Relaxed crystal structures

FeBr2Cl (C2/c), relaxed in r2SCAN+U+rVV10:
{"group": "C2/c", "cell": {"a": 10.682, "b": 6.354, "c": 6.822, "beta": 123.65}, "sites": [["Fe", "4c", 0.25, 0.25, 0], ["Cl", "4e", 0, 0.3922, 0.75], ["Br", "8f", 0.3281, 0.4157, 0.7459]]}

Rb2FeCrBr6 (P2/m), relaxed in r2SCAN+U+rVV10:
{"group": "P2/m", "cell": {"a": 7.305, "b": 10.862, "c": 7.368, "beta": 91}, "sites": [["Rb", "2i", 0, 0.2467, 0], ["Rb", "2l", 0.5, 0.249, 0.5], ["Fe", "1c", 0, 0, 0.5], ["Fe", "1f", 0, 0.5, 0.5], ["Cr", "1d", 0.5, 0, 0], ["Cr", "1e", 0.5, 0.5, 0], ["Br", "2j", 0.5, 0.2361, 0], ["Br", "2k", 0, 0.264, 0.5], ["Br", "2m", 0.2101, 0, 0.7967], ["Br", "2m", 0.2748, 0, 0.3084], ["Br", "2n", 0.2115, 0.5, 0.1964], ["Br", "2n", 0.3014, 0.5, 0.7104]]}

FeCrBr4 (Pc), relaxed in r2SCAN+U+rVV10:
{"group": "Pc", "cell": {"a": 3.883, "b": 6.44, "c": 12.436, "beta": 92.03}, "sites": [["Cr", "2a", 0, 0.3309, 0], ["Fe", "2a", 0.5002, 0.8307, 0.0003], ["Br", "2a", 0.4609, 0.5087, 0.1232], ["Br", "2a", 0.5386, 0.1523, 0.8771], ["Br", "2a", 0.0143, 0.0067, 0.1183], ["Br", "2a", 0.9862, 0.6556, 0.8821]]}

Rb2FeCrBr6 (Cc), relaxed in r2SCAN+U+rVV10:
{"group": "Cc", "cell": {"a": 7.477, "b": 12.709, "c": 12.546, "beta": 93.79}, "sites": [["Rb", "4a", 0.01, 0.0195, 0.498], ["Rb", "4a", -0.008, 0.3218, 0.2469], ["Cr", "4a", -0.0145, 0.3505, 0.6181], ["Fe", "4a", -0.0222, 0.328, 0.8747], ["Br", "4a", 0.0326, 0.526, 0.5241], ["Br", "4a", 0.7578, 0.2906, 0.472], ["Br", "4a", 0.2688, 0.2691, 0.4895], ["Br", "4a", 0.9661, 0.1799, 0.7215], ["Br", "4a", 0.2222, 0.4136, 0.7634], ["Br", "4a", 0.7314, 0.4317, 0.7608]]}

Cs2FeCrBr6 (Cc), relaxed in r2SCAN+U+rVV10:
{"group": "Cc", "cell": {"a": 7.608, "b": 13.013, "c": 12.534, "beta": 91.55}, "sites": [["Cs", "4a", 0.01, 0.001, 0.498], ["Cs", "4a", 0.0021, 0.3304, 0.2461], ["Cr", "4a", -0.0069, 0.3355, 0.6169], ["Fe", "4a", -0.0142, 0.3368, 0.8723], ["Br", "4a", 0.0155, 0.497, 0.5006], ["Br", "4a", 0.7655, 0.2536, 0.4896], ["Br", "4a", 0.2757, 0.2486, 0.4946], ["Br", "4a", -0.0066, 0.1775, 0.7381], ["Br", "4a", 0.2252, 0.413, 0.749], ["Br", "4a", 0.7404, 0.4233, 0.7534]]}

FeCr2Br6 (Cc), relaxed in r2SCAN+U+rVV10:
{"group": "Cc", "cell": {"a": 11.713, "b": 6.401, "c": 12.497, "beta": 92.76}, "sites": [["Fe", "4a", 0, 0.3307, 0], ["Cr", "4a", 0.3325, 0.3343, -0.0002], ["Cr", "4a", 0.6675, 0.3269, 0.0004], ["Br", "4a", 0.992, 0.0093, 0.1217], ["Br", "4a", 0.333, 0.0055, 0.1168], ["Br", "4a", 0.6611, 0.0134, 0.1239], ["Br", "4a", 0.008, 0.6514, 0.8781], ["Br", "4a", 0.6673, 0.6552, 0.8836], ["Br", "4a", 0.3388, 0.6482, 0.8762]]}

AgFeBr4 (P-42c), relaxed in r2SCAN+U:
{"group": "P-42c", "cell": {"a": 6.025, "c": 11.161}, "sites": [["Ag", "2e", 0, 0, 0], ["Fe", "2b", 0.5, 0, 0.25], ["Br", "8n", 0.2813, 0.2424, 0.1321]]}
